Relaxed crystal structures

MnCuSb (F-43m), relaxed in PBE:
{"group": "F-43m", "cell": {"a": 6.09}, "sites": [["Mn", "4a", 0, 0, 0], ["Cu", "4c", 0.25, 0.25, 0.25], ["Sb", "4b", 0.5, 0.5, 0.5]]}

NiMnTe (F-43m), relaxed in PBE:
{"group": "F-43m", "cell": {"a": 5.999}, "sites": [["Mn", "4a", 0, 0, 0], ["Ni", "4c", 0.25, 0.25, 0.25], ["Te", "4b", 0.5, 0.5, 0.5]]}

LiMnN (F-43m), relaxed in PBE:
{"group": "F-43m", "cell": {"a": 4.888}, "sites": [["Mn", "4a", 0, 0, 0], ["N", "4c", 0.25, 0.25, 0.25], ["Li", "4b", 0.5, 0.5, 0.5]]}

Ni3CoMn4Te4 (P-43m), relaxed in PBE:
{"group": "P-43m", "cell": {"a": 5.976}, "sites": [["Co", "1a", 0, 0, 0], ["Ni", "3c", 0, 0.5, 0.5], ["Mn", "4e", 0.2478, 0.2478, 0.2478], ["Te", "4e", 0.7519, 0.7519, 0.7519]]}
